Relaxed crystal structures

Li3Ga(BO3)2 (P-1), relaxed in r2SCAN:
{"group": "P-1", "cell": {"a": 4.923, "b": 6.204, "c": 7.897, "alpha": 74.66, "beta": 90.85, "gamma": 90.48}, "sites": [["Li", "2i", 0.1759, 0.5332, 0.26], ["Li", "2i", 0.1662, 0.2424, 0.6087], ["Li", "2i", 0.3223, 0.4022, 0.926], ["Ga", "2i", 0.3538, 0.0511, 0.269], ["B", "2i", 0.1615, 0.8247, 0.9106], ["B", "2i", 0.3409, 0.6743, 0.5703], ["O", "2i", 0.1216, 0.1739, 0.0903], ["O", "2i", 0.2066, 0.511, 0.6833], ["O", "2i", 0.2232, 0.7834, 0.4079], ["O", "2i", 0.2994, 0.6682, 0.0306], ["O", "2i", 0.2898, 0.9855, 0.7781], ["O", "2i", 0.3892, 0.2659, 0.3987]]}

Li6Si2O7 (P-421m), relaxed in r2SCAN:
{"group": "P-42_1m", "cell": {"a": 7.693, "c": 4.83}, "sites": [["Li", "8f", 0.0826, 0.1361, 0.2964], ["Li", "4e", 0.3892, 0.1108, 0.6854], ["Si", "4e", 0.1442, 0.3558, 0.8211], ["O", "2c", 0, 0.5, 0.6842], ["O", "4e", 0.1307, 0.3693, 0.1559], ["O", "8f", 0.0984, 0.1636, 0.7102]]}

Li4SiO4 (Cmcm), relaxed in r2SCAN:
{"group": "Cmcm", "cell": {"a": 7.526, "b": 7.266, "c": 5.87}, "sites": [["Li", "8e", 0.1637, 0, 0], ["Li", "8g", 0.3511, 0.2226, 0.25], ["Si", "4c", 0, 0.335, 0.25], ["O", "8f", 0, 0.2059, 0.0185], ["O", "8g", 0.1845, 0.4543, 0.25]]}

Li4SiO4 (P-421c), relaxed in r2SCAN:
{"group": "P-42_1c", "cell": {"a": 5.856, "c": 4.808}, "sites": [["Li", "8e", 0.2884, 0.1235, 0.4823], ["Si", "2a", 0, 0, 0], ["O", "8e", 0.0678, 0.219, 0.1943]]}

Li4SiO4 (P-43m), relaxed in r2SCAN:
{"group": "P-43m", "cell": {"a": 4.24}, "sites": [["Li", "3c", 0, 0.5, 0.5], ["Li", "1b", 0.5, 0.5, 0.5], ["Si", "1a", 0, 0, 0], ["O", "4e", 0.2271, 0.2271, 0.2271]]}

Li14Si3O13 (C2), relaxed in r2SCAN:
{"group": "C2", "cell": {"a": 9.384, "b": 4.549, "c": 12.921, "beta": 91.57}, "sites": [["Li", "4c", 0.1824, 0.7508, 0.0301], ["Li", "4c", 0.9558, 0.1944, 0.106], ["Li", "4c", 0.587, 0.2222, 0.2724], ["Li", "4c", 0.4034, 0.7805, 0.3094], ["Li", "4c", 0.3642, 0.2965, 0.3763], ["Li", "4c", 0.9803, 0.6958, 0.1113], ["Li", "4c", 0.1851, 0.8537, 0.4323], ["Si", "4c", 0.7526, 0.7246, 0.1953], ["Si", "2b", 0, 0.3453, 0.5], ["O", "2a", 0, 0.9292, 0], ["O", "4c", 0.8027, 0.5169, 0.0989], ["O", "4c", 0.6185, 0.9357, 0.1625], ["O", "4c", 0.8973, 0.9214, 0.2269], ["O", "4c", 0.7272, 0.5228, 0.298], ["O", "4c", 0.0322, 0.5549, 0.4], ["O", "4c", 0.8639, 0.1406, 0.4622]]}

Li14Si3O13 (C2), relaxed in r2SCAN:
{"group": "C2", "cell": {"a": 8.94, "b": 4.644, "c": 13.058, "beta": 86.45}, "sites": [["Li", "4c", 0.0242, 0.72, 0.0894], ["Li", "4c", 0.9516, 0.2034, 0.1274], ["Li", "4c", 0.595, 0.2047, 0.2683], ["Li", "4c", 0.4222, 0.7603, 0.3147], ["Li", "4c", 0.355, 0.279, 0.3809], ["Li", "4c", 0.176, 0.2376, 0.0179], ["Li", "4c", 0.1817, 0.8321, 0.4294], ["Si", "4c", 0.77, 0.7077, 0.1976], ["Si", "2b", 0, 0.3305, 0.5], ["O", "2a", 0, 0.0285, 0], ["O", "4c", 0.8231, 0.5217, 0.0948], ["O", "4c", 0.6286, 0.9072, 0.1667], ["O", "4c", 0.9111, 0.9096, 0.2311], ["O", "4c", 0.7375, 0.4966, 0.2967], ["O", "4c", 0.0361, 0.5369, 0.3997], ["O", "4c", 0.8609, 0.1256, 0.4669]]}

Li14Si3O13 (P-1), relaxed in r2SCAN:
{"group": "P-1", "cell": {"a": 5.169, "b": 4.582, "c": 25.771, "alpha": 90.24, "beta": 89.19, "gamma": 63}, "sites": [["Li", "2i", 0.6848, 0.0773, 0.0816], ["Li", "2i", 0.0388, 0.442, 0.048], ["Li", "2i", 0.1, 0.9224, 0.0358], ["Li", "2i", 0.5261, 0.7397, 0.0015], ["Li", "2i", 0.9724, 0.4436, 0.1521], ["Li", "2i", 0.634, 0.1641, 0.1777], ["Li", "2i", 0.5227, 0.74, 0.2097], ["Li", "2i", 0.1747, 0.4645, 0.2342], ["Li", "2i", 0.4452, 0.836, 0.306], ["Li", "2i", 0.087, 0.4603, 0.331], ["Li", "2i", 0.994, -0.0105, 0.3624], ["Li", "2i", 0.6354, 0.6134, 0.388], ["Li", "2i", 0.9038, 0.9825, 0.459], ["Li", "2i", 0.55, 0.7144, 0.4844], ["Si", "2i", 0.3357, 0.7614, 0.1176], ["Si", "2i", 0.8093, 0.1489, 0.2703], ["Si", "2i", 0.2691, 0.3023, 0.4234], ["O", "2i", 0.8066, 0.8534, 0.0143], ["O", "2i", 0.4073, 0.5366, 0.0634], ["O", "2i", 0.049, 0.1032, 0.1029], ["O", "2i", 0.6057, 0.8317, 0.1353], ["O", "2i", 0.2799, 0.571, 0.1665], ["O", "2i", 0.8738, 0.3239, 0.2198], ["O", "2i", 0.5366, 0.0802, 0.2529], ["O", "2i", 0.0873, 0.8049, 0.2874], ["O", "2i", 0.7428, 0.3903, 0.3212], ["O", "2i", 0.3373, 0.0588, 0.3727], ["O", "2i", 0.9931, 0.6457, 0.4057], ["O", "2i", 0.5418, 0.3707, 0.4411], ["O", "2i", 0.2016, 0.1305, 0.474]]}

Li14Si3O13 (C2/c), relaxed in r2SCAN:
{"group": "C2/c", "cell": {"a": 9.091, "b": 4.653, "c": 26.211, "beta": 87.5}, "sites": [["Li", "8f", 0.0171, 0.7365, 0.0521], ["Li", "8f", 0.8983, 0.2043, 0.0546], ["Li", "8f", 0.5897, 0.2362, 0.1368], ["Li", "8f", 0.4265, 0.7959, 0.1535], ["Li", "8f", 0.3565, 0.3121, 0.1912], ["Li", "8f", 0.1417, 0.2389, 0.0176], ["Li", "8f", 0.1851, 0.8588, 0.2152], ["Si", "8f", 0.7608, 0.7387, 0.1008], ["Si", "4e", 0, 0.3581, 0.25], ["O", "4a", 0, 0, 0], ["O", "8f", 0.8112, 0.5686, 0.0481], ["O", "8f", 0.6174, 0.932, 0.0865], ["O", "8f", 0.9016, 0.9407, 0.116], ["O", "8f", 0.7346, 0.5217, 0.149], ["O", "8f", 0.0339, 0.5666, 0.2003], ["O", "8f", 0.8616, 0.1546, 0.234]]}
